Relaxed surfaces of Co3Ge3LaK (P4/nmm)

Miller indices refer to the conventional cell with roughly a = 4.1 Å, c = 20.5 Å. A slab's termination, or an adsorbate's site, needn't be the most stable one. Unless it was free, the lattice is the bulk crystal's, which may come from another functional.

A (001) slab (12 Co, 12 Ge, 4 K and 4 La atoms), relaxed in r2SCAN+rVV10:
32
Lattice="5.7385 0 0 0 5.8762 0 0 0 31.525" pbc="T T F"
K 4.304 0 7.883
K 1.435 2.938 7.883
Ge 1.435 0 9.59
Ge 4.304 2.938 9.59
Co 0 1.469 10.722
Co 2.869 1.469 10.722
Co 0 4.407 10.722
Co 2.869 4.407 10.722
Ge 4.304 0 11.841
Ge 1.435 2.938 11.841
La 1.435 0 13.219
La 4.304 2.938 13.219
Ge 4.304 0 14.626
Ge 1.435 2.938 14.626
Co 0 1.469 15.763
Co 2.869 1.469 15.763
Co 0 4.407 15.763
Co 2.869 4.407 15.763
Ge 1.435 0 16.899
Ge 4.304 2.938 16.899
La 4.304 0 18.306
La 1.435 2.938 18.306
Ge 1.435 0 19.684
Ge 4.304 2.938 19.684
Co 0 1.469 20.803
Co 2.869 1.469 20.803
Co 0 4.407 20.803
Co 2.869 4.407 20.803
Ge 4.304 0 21.935
Ge 1.435 2.938 21.935
K 1.435 0 23.642
K 4.304 2.938 23.642

A (101) slab (36 Co, 36 Ge, 12 K and 12 La atoms), relaxed in r2SCAN+rVV10:
96
Lattice="8.2134 0 0 -4.0093 20.6355 0 0 0 28.1493" pbc="T T F"
Ge 0.852 14.744 7.333
Ge 4.959 14.744 7.333
Co -1.199 15.212 8.04
Co 2.908 15.212 8.04
La -3.197 17.768 8.484
La 0.91 17.768 8.484
K -1.168 12.117 8.711
K 2.939 12.117 8.711
Ge 0.844 0.276 9.249
Ge 4.951 0.276 9.249
Co -1.103 19.865 9.385
Co 3.003 19.865 9.385
Co 0.905 14.702 9.755
Co 5.012 14.702 9.755
Ge 0.811 2.959 9.969
Ge 4.917 2.959 9.969
Ge -1.153 15.72 10.234
Ge 2.954 15.72 10.234
K 0.813 6.399 10.385
K 4.92 6.399 10.385
Co 2.87 3.783 10.678
Co 6.976 3.783 10.678
Ge -1.137 18.214 10.931
Ge 2.97 18.214 10.931
Co -3.179 19.338 11.111
Co 0.928 19.338 11.111
Ge 0.878 12.946 11.396
Ge 4.985 12.946 11.396
La 2.863 1.132 11.631
La 6.97 1.132 11.631
Co -1.175 13.984 11.802
Co 2.932 13.984 11.802
Co 0.83 3.612 12.35
Co 4.936 3.612 12.35
La 0.884 16.392 12.508
La 4.991 16.392 12.508
Ge 2.88 4.747 12.747
Ge 6.987 4.747 12.747
K -1.197 10.658 12.954
K 2.91 10.658 12.954
Co -1.168 18.864 13.142
Co 2.939 18.864 13.142
Ge -3.219 19.962 13.35
Ge 0.887 19.962 13.35
Co 0.871 13.444 13.724
Co 4.978 13.444 13.724
Ge 0.795 2.016 14.062
Ge 4.902 2.016 14.062
Ge -1.185 14.535 14.087
Ge 2.922 14.535 14.087
Co 2.846 3.107 14.425
Co 6.953 3.107 14.425
Ge -1.179 17.224 14.799
Ge 2.927 17.224 14.799
Co -3.231 18.323 15.007
Co 0.876 18.323 15.007
K 0.807 5.893 15.195
K 4.914 5.893 15.195
Ge 0.837 11.804 15.402
Ge 4.944 11.804 15.402
La 2.833 0.159 15.641
La 6.94 0.159 15.641
Co -1.219 12.94 15.799
Co 2.888 12.94 15.799
Co 0.785 2.567 16.348
Co 4.892 2.567 16.348
La 0.854 15.419 16.518
La 4.961 15.419 16.518
Ge 2.839 3.606 16.753
Ge 6.946 3.606 16.753
Co -1.22 17.849 17.038
Co 2.887 17.849 17.038
Ge -3.262 18.973 17.218
Ge 0.845 18.973 17.218
Co 0.848 12.768 17.471
Co 4.954 12.768 17.471
K -1.203 10.153 17.764
K 2.904 10.153 17.764
Ge 0.764 0.831 17.916
Ge 4.87 0.831 17.916
Ge -1.2 13.593 18.18
Ge 2.907 13.593 18.18
Co 2.812 1.849 18.394
Co 6.919 1.849 18.394
Co -3.295 17.322 18.764
Co 0.811 17.322 18.764
Ge -1.233 16.275 18.9
Ge 2.873 16.275 18.9
K 0.779 4.435 19.438
K 4.885 4.435 19.438
La -1.202 19.419 19.665
La 2.905 19.419 19.665
Co 0.81 1.339 20.109
Co 4.916 1.339 20.109
Ge 2.865 1.808 20.816
Ge 6.972 1.808 20.816

A (114) slab (36 Co, 36 Ge, 12 K and 12 La atoms, net moment 0.7 μB), relaxed in r2SCAN+rVV10:
96
Lattice="5.7385 0 0 0 23.3899 0 0 0 29.7734" pbc="T T F"
K 1.427 2.342 7.01
K 1.435 10.319 7.529
Ge 4.304 14.796 7.795
Ge 4.294 1.153 8.199
Ge 4.303 20.508 8.429
Co 2.959 13.066 8.573
Co 5.649 13.067 8.574
La 1.435 15.897 8.556
Ge 4.304 11.2 8.914
La 1.433 21.62 9.067
Co 2.954 18.761 9.22
Co 5.653 18.761 9.219
Ge 4.303 16.874 9.412
Co 0.243 0.916 9.817
Co 2.613 0.907 9.823
Ge 4.304 22.635 9.979
K 4.304 8.104 10.204
Ge 1.435 13.081 10.301
Co 0.003 11.268 10.746
Co 2.866 11.267 10.746
Ge 1.434 18.941 10.936
La 4.304 14.176 11.058
K 4.296 3.193 11.225
Ge 1.434 9.481 11.261
Co 2.875 17.108 11.282
Co 5.732 17.108 11.281
Ge 1.429 1.687 11.715
La 4.304 20.074 11.692
Ge 1.434 15.321 11.816
Co 0.033 23.041 11.87
Co 2.836 23.04 11.87
Ge 1.434 21.217 12.41
K 1.434 6.288 12.619
Ge 4.303 11.305 12.595
Co 2.877 9.502 13.113
Co 5.73 9.505 13.114
Ge 4.304 17.19 13.157
La 1.434 12.46 13.432
Ge 4.305 7.703 13.627
Co 0.001 15.409 13.677
Co 2.868 15.41 13.677
Ge 4.304 23.125 13.729
La 1.435 18.337 14.025
Ge 4.303 13.633 14.243
Co 2.879 21.309 14.269
Co 5.728 21.31 14.267
K 1.434 1.162 14.85
Ge 4.304 19.507 14.816
K 4.304 4.513 14.924
Ge 1.435 9.557 14.957
Co 0.011 7.755 15.506
Co 2.859 7.756 15.505
Ge 1.435 15.432 15.531
La 4.304 10.727 15.749
Ge 1.435 5.94 16.044
Co 2.87 13.654 16.097
Co 5.738 13.655 16.096
Ge 1.434 21.362 16.146
La 4.305 16.605 16.342
Ge 1.434 11.875 16.617
Co 0.009 19.56 16.66
Co 2.861 19.562 16.66
Ge 1.436 17.76 17.178
K 4.305 22.777 17.155
Ge 4.304 7.847 17.363
Co 2.903 6.024 17.903
Co 5.706 6.024 17.904
Ge 4.304 13.744 17.957
Ge 4.31 3.988 18.058
La 1.435 8.99 18.081
K 1.442 2.481 18.548
Co 0.006 11.956 18.492
Co 2.864 11.956 18.491
Ge 4.304 19.583 18.512
La 1.435 14.889 18.716
Ge 4.304 10.123 18.837
Co 2.872 17.798 19.028
Co 5.736 17.796 19.027
Ge 4.303 15.983 19.472
K 1.434 20.96 19.569
Ge 1.435 6.429 19.794
Co 3.125 4.767 19.951
Co 5.495 4.759 19.956
Ge 1.435 12.19 20.362
Co 0.085 10.304 20.554
Co 2.785 10.304 20.554
La 4.305 7.445 20.707
Ge 1.434 17.865 20.859
La 4.304 13.167 21.217
Co 0.09 15.998 21.199
Co 2.78 15.998 21.201
Ge 1.436 8.556 21.344
Ge 1.445 4.521 21.574
Ge 1.435 14.269 21.978
K 4.304 18.746 22.244
K 4.311 3.333 22.764

A (100) slab (36 Co, 36 Ge, 12 K and 12 La atoms), relaxed in r2SCAN+rVV10:
96
Lattice="8.2134 0 0 0 20.2229 0 0 0 25.9039" pbc="T T F"
K 2.91 13.202 7.118
K 7.017 13.202 7.118
Ge 2.867 5.615 7.568
Ge 6.974 5.615 7.568
Ge 2.908 16.577 7.607
Ge 7.015 16.577 7.607
Ge 2.944 19.365 7.664
Ge 7.05 19.365 7.664
La 2.918 2.384 7.824
La 7.024 2.384 7.824
Co 0.899 0.105 8.088
Co 5.005 0.105 8.088
Co 0.816 4.953 8.11
Co 4.923 4.953 8.11
Co 0.86 15.591 8.064
Co 4.967 15.591 8.064
K 0.842 7.737 9.638
K 4.949 7.737 9.638
Co 2.93 15.283 9.711
Co 7.036 15.283 9.711
La 0.856 17.874 9.714
La 4.963 17.874 9.714
Ge 0.873 14.074 9.773
Ge 4.98 14.074 9.773
Co 2.933 0.122 9.897
Co 7.039 0.122 9.897
Co 2.915 4.951 9.897
Co 7.022 4.951 9.897
Ge 0.869 1.25 10.038
Ge 4.976 1.25 10.038
Ge 0.856 3.842 10.071
Ge 4.963 3.842 10.071
K 2.903 12.301 11.812
K 7.01 12.301 11.812
Co 0.84 15.188 11.837
Co 4.947 15.188 11.837
Ge 2.896 16.337 11.799
Ge 7.002 16.337 11.799
Ge 2.892 19.115 11.872
Ge 6.999 19.115 11.872
Co 0.838 0.004 11.978
Co 4.944 0.004 11.978
Ge 2.885 6.166 11.972
Ge 6.992 6.166 11.972
La 2.891 2.551 12.064
La 6.997 2.551 12.064
Co 0.833 5.058 12.069
Co 4.94 5.058 12.069
Co 2.884 15.165 13.835
Co 6.991 15.165 13.835
La 0.827 17.672 13.839
La 4.933 17.672 13.839
Ge 0.832 14.057 13.932
Ge 4.939 14.057 13.932
Co 2.88 20.219 13.926
Co 6.986 20.219 13.926
Ge 0.825 1.107 14.032
Ge 4.932 1.107 14.032
Ge 0.822 3.886 14.105
Ge 4.928 3.886 14.105
Co 2.877 5.035 14.067
Co 6.983 5.035 14.067
K 0.814 7.922 14.091
K 4.921 7.922 14.091
Ge 2.861 16.381 15.833
Ge 6.968 16.381 15.833
Ge 2.848 18.973 15.866
Ge 6.955 18.973 15.866
Co 0.802 15.272 16.007
Co 4.909 15.272 16.007
Co 0.785 20.101 16.007
Co 4.891 20.101 16.007
Ge 2.844 6.149 16.13
Ge 6.951 6.149 16.13
La 2.861 2.349 16.19
La 6.968 2.349 16.19
Co 0.788 4.94 16.193
Co 4.894 4.94 16.193
K 2.875 12.486 16.266
K 6.982 12.486 16.266
Co 2.857 4.631 17.839
Co 6.964 4.631 17.839
Co 2.901 15.269 17.794
Co 7.008 15.269 17.794
Co 2.819 20.118 17.816
Co 6.925 20.118 17.816
La 0.8 17.839 18.079
La 4.906 17.839 18.079
Ge 0.774 0.858 18.24
Ge 4.88 0.858 18.24
Ge 0.809 3.646 18.297
Ge 4.916 3.646 18.297
Ge 0.85 14.607 18.336
Ge 4.956 14.607 18.336
K 0.807 7.02 18.785
K 4.914 7.02 18.785

A (102) slab (36 Co, 36 Ge, 12 K and 12 La atoms), relaxed in r2SCAN+rVV10:
96
Lattice="8.2134 0 0 0.1947 21.8263 0 0 0 26.0052" pbc="T T F"
Ge 0.801 11.713 7.579
Ge 4.907 11.713 7.579
Ge 2.875 16.88 7.782
Ge 6.981 16.88 7.782
Ge 0.555 0.393 8.233
Ge 4.662 0.393 8.233
Co 2.855 12.064 8.354
Co 6.962 12.064 8.354
Co 0.821 17.461 8.548
Co 4.928 17.461 8.548
K 2.867 8.971 8.596
K 6.973 8.971 8.596
La 0.853 14.615 8.979
La 4.96 14.615 8.979
K 0.635 3.685 9.126
K 4.742 3.685 9.126
Co 2.622 0.912 9.174
Co 6.729 0.912 9.174
La 2.869 19.909 9.206
La 6.976 19.909 9.206
Co 0.847 11.557 9.984
Co 4.954 11.557 9.984
Co 2.938 16.935 10.183
Co 7.044 16.935 10.183
Co 0.674 0.616 10.62
Co 4.78 0.616 10.62
Ge 2.893 12.552 10.572
Ge 7 12.552 10.572
Ge 0.873 17.95 10.778
Ge 4.98 17.95 10.778
Ge 2.717 1.819 11.279
Ge 6.823 1.819 11.279
Ge 0.797 9.622 11.377
Ge 4.904 9.622 11.377
Ge 2.885 15.033 11.565
Ge 6.992 15.033 11.565
Ge 0.861 20.435 11.777
Ge 4.968 20.435 11.777
Co 2.847 10.621 11.9
Co 6.954 10.621 11.9
Co 0.833 16.034 12.095
Co 4.94 16.034 12.095
K 2.853 7.019 12.239
K 6.96 7.019 12.239
Co 2.922 21.524 12.276
Co 7.028 21.524 12.276
La 0.816 12.937 12.885
La 4.923 12.937 12.885
La 2.901 18.359 13.12
La 7.008 18.359 13.12
Co 0.796 9.773 13.729
Co 4.902 9.773 13.729
K 0.67 2.451 13.766
K 4.776 2.451 13.766
Co 2.884 15.262 13.91
Co 6.991 15.262 13.91
Co 0.87 20.675 14.105
Co 4.977 20.675 14.105
Ge 2.856 10.862 14.229
Ge 6.963 10.862 14.229
Ge 0.832 16.264 14.44
Ge 4.939 16.264 14.44
Ge 2.92 21.675 14.628
Ge 7.027 21.675 14.628
Ge 0.806 7.651 14.726
Ge 4.912 7.651 14.726
Ge 2.844 13.346 15.227
Ge 6.951 13.346 15.227
Co 2.849 8.854 15.386
Co 6.955 8.854 15.386
Ge 0.824 18.745 15.433
Ge 4.931 18.745 15.433
Co 0.779 14.362 15.823
Co 4.886 14.362 15.823
Co 2.87 19.739 16.021
Co 6.977 19.739 16.021
Co 0.9 8.559 16.831
Co 5.007 8.559 16.831
La 0.848 11.388 16.799
La 4.955 11.388 16.799
K 2.887 5.786 16.879
K 6.994 5.786 16.879
La 2.864 16.681 17.026
La 6.971 16.681 17.026
K 0.656 0.499 17.409
K 4.763 0.499 17.409
Co 2.896 13.836 17.457
Co 7.003 13.836 17.457
Co 0.862 19.232 17.652
Co 4.969 19.232 17.652
Ge 2.967 9.077 17.772
Ge 7.074 9.077 17.772
Ge 0.843 14.416 18.223
Ge 4.949 14.416 18.223
Ge 2.917 19.583 18.426
Ge 7.023 19.583 18.426

A (112) slab (24 Co, 24 Ge, 8 K and 8 La atoms, net moment 0.3 μB), relaxed in r2SCAN+rVV10:
64
Lattice="5.7385 0 0 0 21.0594 0 0 0 26.9327" pbc="T T F"
K 1.435 14.053 7.46
Ge 1.436 1.048 8.216
Co 3.042 5.136 8.298
Co 5.568 5.134 8.297
La 4.305 2.297 8.525
Ge 1.438 3.559 8.924
Ge 4.304 14.404 8.939
Co 0.104 20.7 9.529
Co 2.766 20.699 9.528
Ge 1.434 16.505 9.551
K 1.437 7.766 9.814
La 4.304 17.8 9.822
Ge 4.306 6.327 9.856
Ge 1.435 18.979 10.37
Co 2.879 15.004 10.602
Co 5.728 15.004 10.603
Co 2.88 4.517 10.67
Co 5.729 4.513 10.665
Ge 4.304 0.334 11.075
K 4.304 11.835 11.116
La 1.435 1.691 11.423
Ge 4.304 3 11.746
Ge 1.434 13.496 11.68
Co 0.011 19.816 12.066
Co 2.859 19.817 12.065
Ge 4.303 15.663 12.348
Ge 1.433 5.178 12.406
La 1.434 16.953 12.779
K 4.303 6.883 13.034
Ge 4.303 18.293 13.124
Co 2.877 14.142 13.445
Co 5.73 14.144 13.445
Co 0.009 3.636 13.487
Co 2.861 3.638 13.487
Ge 1.435 20.546 13.809
K 1.435 10.897 13.899
La 4.304 0.827 14.153
Ge 4.306 12.602 14.527
Ge 1.435 2.117 14.585
Co 2.88 19.023 14.868
Co 5.728 19.023 14.866
Ge 1.435 14.78 15.187
Ge 4.305 4.284 15.253
La 4.304 16.089 15.509
K 1.434 5.945 15.817
Ge 1.434 17.446 15.858
Co 0.011 2.776 16.33
Co 2.86 2.776 16.33
Co 0.009 13.267 16.268
Co 2.859 13.264 16.263
Ge 4.304 19.86 16.562
K 4.302 10.014 17.118
Ge 1.433 11.454 17.077
La 1.435 21.039 17.111
Ge 4.304 1.275 17.382
Co 2.972 18.14 17.404
Co 5.634 18.14 17.404
Ge 1.434 3.376 17.994
Ge 4.301 14.221 18.009
La 1.433 15.483 18.408
Co 0.17 12.647 18.636
Co 2.696 12.644 18.635
Ge 4.303 16.733 18.717
K 4.303 3.727 19.473

A (111) slab (48 Co, 48 Ge, 16 K and 16 La atoms), relaxed in r2SCAN+rVV10:
128
Lattice="5.7385 0 0 0 40.8705 0 0 0 26.9434" pbc="T T F"
K 1.435 7.189 7.757
K 4.304 27.624 7.757
Ge 1.435 1.363 7.993
Ge 4.304 21.799 7.993
La 4.304 2.614 8.191
La 1.435 23.049 8.191
Ge 1.435 3.92 8.439
Ge 4.304 24.355 8.439
Ge 4.304 6.112 8.704
Co 0.158 15.151 8.671
Co 2.711 15.151 8.671
Ge 1.435 26.547 8.704
Co 3.028 35.586 8.671
Co 5.58 35.586 8.671
K 4.304 12.123 8.989
K 1.435 32.558 8.989
Co 0.087 0.042 9.394
Co 2.782 0.042 9.394
Co 2.957 20.478 9.394
Co 5.651 20.478 9.394
Ge 1.435 13.45 9.616
Ge 4.304 33.885 9.616
Ge 4.304 16.28 9.942
Ge 1.435 36.715 9.942
Co 2.887 4.871 9.982
Co 5.721 4.871 9.982
La 1.435 17.607 9.979
Co 0.017 25.306 9.982
Co 2.852 25.306 9.982
La 4.304 38.042 9.979
Ge 4.304 18.866 10.411
Ge 1.435 39.301 10.411
Ge 4.304 0.864 10.907
Ge 1.435 21.299 10.907
La 1.435 2.205 11.145
Co 0.018 14.724 11.123
Co 2.851 14.724 11.123
La 4.304 22.64 11.145
Co 2.887 35.16 11.123
Co 5.721 35.16 11.123
Ge 4.304 3.552 11.308
Ge 1.435 23.987 11.308
Ge 1.435 5.744 11.612
Ge 4.304 26.179 11.612
K 4.304 7.513 11.79
K 1.435 27.948 11.79
Co 2.89 19.835 12.047
Co 5.718 19.835 12.047
Co 0.021 40.271 12.047
Co 2.849 40.271 12.047
K 1.435 11.563 12.251
K 4.304 31.999 12.251
Ge 4.304 13.387 12.385
Ge 1.435 33.823 12.385
Ge 1.435 15.706 12.713
Ge 4.304 36.141 12.713
Co 0.004 4.41 12.956
Co 2.866 4.41 12.956
La 4.304 17.017 12.985
Co 2.873 24.845 12.956
Co 5.735 24.845 12.956
La 1.435 37.452 12.985
Ge 1.435 18.413 13.228
Ge 4.304 38.848 13.228
Ge 1.435 0.332 13.715
Ge 4.304 20.768 13.715
La 4.304 1.728 13.959
Co 0.004 14.336 13.988
Co 2.866 14.336 13.988
La 1.435 22.164 13.959
Co 2.873 34.771 13.988
Co 5.735 34.771 13.988
Ge 1.435 3.039 14.23
Ge 4.304 23.475 14.23
Ge 4.304 5.358 14.558
Ge 1.435 25.794 14.558
K 1.435 7.182 14.692
K 4.304 27.617 14.692
Co 0.021 19.345 14.897
Co 2.849 19.345 14.897
Co 2.89 39.781 14.897
Co 5.718 39.781 14.897
K 4.304 11.233 15.153
K 1.435 31.668 15.153
Ge 1.435 13.001 15.331
Ge 4.304 33.437 15.331
Ge 4.304 15.194 15.635
Ge 1.435 35.629 15.635
Co 0.018 4.021 15.821
Co 2.851 4.021 15.821
La 1.435 16.541 15.799
Co 2.887 24.456 15.821
Co 5.721 24.456 15.821
La 4.304 36.976 15.799
Ge 4.304 17.882 16.037
Ge 1.435 38.317 16.037
Ge 1.435 20.315 16.532
Ge 4.304 40.75 16.532
La 1.435 1.138 16.964
Ge 4.304 2.466 17.001
Co 2.887 13.875 16.961
Co 5.721 13.875 16.961
La 4.304 21.574 16.964
Ge 1.435 22.901 17.001
Co 0.017 34.31 16.961
Co 2.852 34.31 16.961
Ge 1.435 5.295 17.327
Ge 4.304 25.731 17.327
Co 0.087 18.703 17.55
Co 2.782 18.703 17.55
Co 2.957 39.138 17.55
Co 5.651 39.138 17.55
K 4.304 6.623 17.955
K 1.435 27.058 17.955
Ge 4.304 12.634 18.24
Ge 1.435 33.069 18.24
Co 0.158 3.594 18.273
Co 2.711 3.594 18.273
Co 3.028 24.03 18.273
Co 5.58 24.03 18.273
Ge 1.435 14.826 18.505
Ge 4.304 35.261 18.505
La 4.304 16.131 18.753
La 1.435 36.567 18.753
Ge 1.435 17.382 18.951
Ge 4.304 37.817 18.951
K 1.435 11.556 19.187
K 4.304 31.992 19.187

A (103) slab (48 Co, 48 Ge, 16 K and 16 La atoms), relaxed in r2SCAN+rVV10 with the first 84 atoms held:
128
Lattice="8.2134 0 0 -3.8146 23.6784 0 0 0 34.3195" pbc="T T F"
Ge -1.1 14.699 12.185
Ge 3.007 14.699 12.185
Co 0.954 15.67 12.777
Co 5.06 15.67 12.777
Ge -3.104 20.09 13.065
Ge 1.002 20.09 13.065
La 0.905 12.43 13.207
La 5.012 12.43 13.207
Co -1.051 21.045 13.647
Co 3.056 21.045 13.647
Co 0.856 9.227 13.66
Co 4.963 9.227 13.66
La -1.1 17.843 14.1
La 3.007 17.843 14.1
Ge -1.197 10.182 14.241
Ge 2.91 10.182 14.241
Co -1.148 14.602 14.53
Co 2.958 14.602 14.53
Ge 0.808 7.207 14.833
Ge 4.914 7.207 14.833
Ge 0.905 15.573 15.121
Ge 5.012 15.573 15.121
K -3.104 23.521 15.155
K 1.002 23.521 15.155
Co -1.246 8.16 15.413
Co 2.861 8.16 15.413
Co -3.153 19.977 15.4
Co 0.954 19.977 15.4
K 2.812 4.615 15.658
K 6.919 4.615 15.658
Ge -1.197 12.564 15.692
Ge 2.91 12.564 15.692
Ge -1.1 20.93 15.98
Ge 3.007 20.93 15.98
Co 0.856 13.534 16.283
Co 4.963 13.534 16.283
Ge 0.905 17.955 16.572
Ge 5.012 17.955 16.572
La 0.808 10.294 16.713
La 4.914 10.294 16.713
Co 0.759 7.092 17.166
Co 4.866 7.092 17.166
Co -1.148 18.909 17.153
Co 2.958 18.909 17.153
La -1.197 15.707 17.606
La 2.91 15.707 17.606
Ge -1.294 8.047 17.748
Ge 2.812 8.047 17.748
Co -1.246 12.467 18.036
Co 2.861 12.467 18.036
Ge 0.71 5.071 18.339
Ge 4.817 5.071 18.339
Ge 0.808 13.438 18.628
Ge 4.914 13.438 18.628
K -3.202 21.386 18.661
K 0.905 21.386 18.661
Co 2.764 6.024 18.92
Co 6.87 6.024 18.92
Co 0.856 17.842 18.906
Co 4.963 17.842 18.906
K 2.715 2.48 19.165
K 6.822 2.48 19.165
Ge -1.294 10.428 19.198
Ge 2.812 10.428 19.198
Ge -1.197 18.794 19.487
Ge 2.91 18.794 19.487
Co 0.759 11.399 19.79
Co 4.866 11.399 19.79
Ge 0.808 15.819 20.078
Ge 4.914 15.819 20.078
La 0.71 8.158 20.219
La 4.817 8.158 20.219
Co 0.662 4.956 20.673
Co 4.768 4.956 20.673
Co -1.246 16.774 20.66
Co 2.861 16.774 20.66
La -1.294 13.572 21.113
La 2.812 13.572 21.113
Ge 2.715 5.911 21.254
Ge 6.822 5.911 21.254
Co -1.343 10.331 21.543
Co 2.764 10.331 21.543
Ge 0.71 11.302 22.134
Ge 4.817 11.302 22.134
Ge 0.986 12.255 7.806
Ge 5.093 12.255 7.806
K -1.097 9.544 8.407
K 3.009 9.544 8.407
Co -1.063 12.744 8.632
Co 3.044 12.744 8.632
La 0.938 14.739 9.665
La 5.045 14.739 9.665
Co 0.962 11.596 10.143
Co 5.069 11.596 10.143
Ge -1.103 12.448 10.855
Ge 3.003 12.447 10.856
Ge 0.909 9.466 11.253
Ge 5.015 9.466 11.253
Co -1.12 16.791 11.326
Co 2.987 16.791 11.326
Ge 0.941 17.802 11.579
Ge 5.048 17.802 11.579
Co -1.142 10.354 11.891
Co 2.964 10.354 11.891
K 2.912 6.934 12.139
K 7.019 6.934 12.139
K 0.805 19.067 22.18
K 4.912 19.067 22.18
Co 0.753 15.647 22.429
Co 4.86 15.647 22.429
Ge 2.776 8.199 22.74
Ge 6.883 8.199 22.74
Co 0.73 9.211 22.994
Co 4.837 9.211 22.994
Ge -1.298 16.535 23.067
Ge 2.809 16.535 23.067
Ge 0.714 13.554 23.464
Ge 4.821 13.554 23.464
Co -1.351 14.406 24.177
Co 2.755 14.406 24.177
La -1.327 11.263 24.655
La 2.779 11.263 24.655
Co 0.673 13.257 25.688
Co 4.78 13.257 25.688
K 0.708 16.457 25.912
K 4.815 16.457 25.912
Ge -1.376 13.746 26.513
Ge 2.731 13.746 26.513

A (112) slab (24 Co, 24 Ge, 8 K and 8 La atoms, net moment 0.1 μB), relaxed in r2SCAN+rVV10 with the first 24 atoms held:
64
Lattice="5.7385 0 0 0 21.0594 0 0 0 26.612" pbc="T T F"
K 4.304 10.153 11.25
La 1.435 21.043 11.355
Ge 4.304 1.31 11.74
Ge 1.435 11.866 11.748
Co 0 18.19 12.056
Co 2.869 18.19 12.056
Ge 1.435 3.455 12.363
Ge 4.304 14.011 12.371
La 1.435 15.337 12.757
K 4.304 5.168 12.861
Ge 4.304 16.688 13.149
Co 0 1.973 13.463
Co 2.869 1.973 13.463
Co 0 12.527 13.47
Co 2.869 12.527 13.47
Ge 1.435 18.872 13.784
K 1.435 9.333 14.072
La 4.304 20.223 14.176
Ge 1.435 0.49 14.562
Ge 4.304 11.046 14.569
Co 0 17.37 14.877
Co 2.869 17.37 14.877
Ge 4.304 2.635 15.185
Ge 1.435 13.191 15.193
K 1.437 11.104 7.992
Co 3.01 3.434 8.185
Co 5.599 3.435 8.183
Co 3.006 14.041 8.178
Co 5.605 14.041 8.176
Ge 1.436 20.443 8.157
La 4.305 0.645 8.463
Ge 1.435 1.88 8.892
Ge 4.306 12.285 8.93
Co 0.089 19.066 9.484
Co 2.782 19.066 9.484
Ge 1.435 14.912 9.64
Ge 4.305 4.562 9.732
K 1.436 6.043 9.786
La 4.304 16.221 9.803
Ge 1.435 17.397 10.372
Co 2.88 2.808 10.625
Co 5.728 2.806 10.624
Co 2.902 13.283 10.625
Co 5.707 13.285 10.626
Ge 4.304 19.754 11.056
La 4.304 14.52 15.492
K 1.435 4.316 15.754
Ge 1.435 15.805 15.882
Co 0.006 1.143 16.311
Co 2.864 1.142 16.309
Co 0.007 11.721 16.307
Co 2.865 11.724 16.305
Ge 4.304 18.19 16.584
La 1.435 19.438 17.099
Ge 1.439 10.324 17.381
Ge 4.305 20.706 17.377
Co 2.965 16.478 17.456
Co 5.644 16.478 17.457
K 4.308 8.989 17.867
Ge 1.437 1.77 17.967
Ge 4.304 12.472 17.972
La 1.434 13.754 18.359
Ge 4.304 14.992 18.699
K 4.306 2.135 19.412
